Relaxed structures: Al0.125Ga0.875As/AlP on AlP(001)

Each layer is strained to the substrate's lattice, and an alloy is one quasirandom cell.

A superlattice of the two layers (Al28As24Ga20P24), relaxed in r2SCAN:
96
Lattice="7.7259 0 0 0 7.7259 0 0 0 33.8451" pbc="T T T"
Ga 0.001 3.865 0.724
Ga 3.862 3.865 0.724
Ga 3.861 7.725 0.728
Al 7.725 7.724 0.722
As 1.927 0.001 2.184
As 5.798 0.003 2.182
As 1.932 3.863 2.184
As 5.794 3.858 2.182
Ga 1.934 1.931 3.641
Al 5.793 1.929 3.637
Ga 1.934 5.795 3.637
Ga 5.793 5.794 3.633
As 3.867 1.933 5.096
As 7.723 1.931 5.093
As 0 5.795 5.09
As 3.864 5.794 5.093
Ga 0.002 -0.001 6.548
Ga 3.861 0 6.549
Ga 0.002 3.863 6.547
Ga 3.861 3.864 6.548
As 1.931 -0.001 8.004
As 5.795 0 8.002
As 1.932 3.864 8.002
As 5.794 3.863 7.999
Ga 1.932 1.934 9.457
Ga 5.794 1.934 9.456
Ga 1.932 5.792 9.456
Ga 5.794 5.792 9.455
As 0 1.928 10.911
As 3.863 1.932 10.913
As 0.001 5.798 10.909
As 3.862 5.795 10.911
Ga 0 3.865 12.363
Ga 3.863 3.865 12.367
Ga 3.861 7.724 12.37
Al 7.724 7.724 12.367
As 1.927 0 13.825
As 5.797 0.003 13.823
As 1.931 3.863 13.823
As 5.795 3.858 13.821
Ga 1.933 1.932 15.283
Al 5.792 1.93 15.28
Ga 1.933 5.794 15.28
Ga 5.793 5.792 15.276
As 3.867 1.933 16.74
As 7.722 1.931 16.737
As 0 5.794 16.736
As 3.863 5.793 16.738
Al 0.001 0 18.196
Al 3.862 0 18.197
Al 0.001 3.863 18.196
Al 3.862 3.863 18.198
P 5.795 0 19.562
P 1.931 3.864 19.564
P 5.795 3.863 19.562
P 1.931 7.725 19.563
Al 1.931 1.931 20.929
Al 5.794 1.931 20.929
Al 1.931 5.794 20.93
Al 5.795 5.794 20.929
P 0 1.931 22.294
P 3.863 1.931 22.294
P 0 5.794 22.294
P 3.863 5.794 22.294
Al 0 0 23.659
Al 3.863 0 23.659
Al 0 3.863 23.659
Al 3.863 3.863 23.659
P 1.931 0 25.024
P 5.794 0 25.024
P 1.931 3.863 25.024
P 5.794 3.863 25.024
Al 1.931 1.931 26.389
Al 5.795 1.931 26.389
Al 1.931 5.795 26.389
Al 5.795 5.795 26.389
P 0 1.931 27.754
P 3.863 1.931 27.753
P 0 5.794 27.754
P 3.863 5.795 27.753
Al 0 0 29.119
Al 3.863 0 29.119
Al 0 3.863 29.119
Al 3.863 3.863 29.118
P 1.932 0.001 30.484
P 5.794 0 30.484
P 1.933 3.863 30.482
P 5.793 3.863 30.483
Al 1.932 1.933 31.847
Al 5.794 1.933 31.847
Al 1.932 5.793 31.845
Al 5.794 5.793 31.847
P 0 1.932 33.209
P 3.863 1.931 33.21
P 0.001 5.795 33.206
P 3.862 5.795 33.208
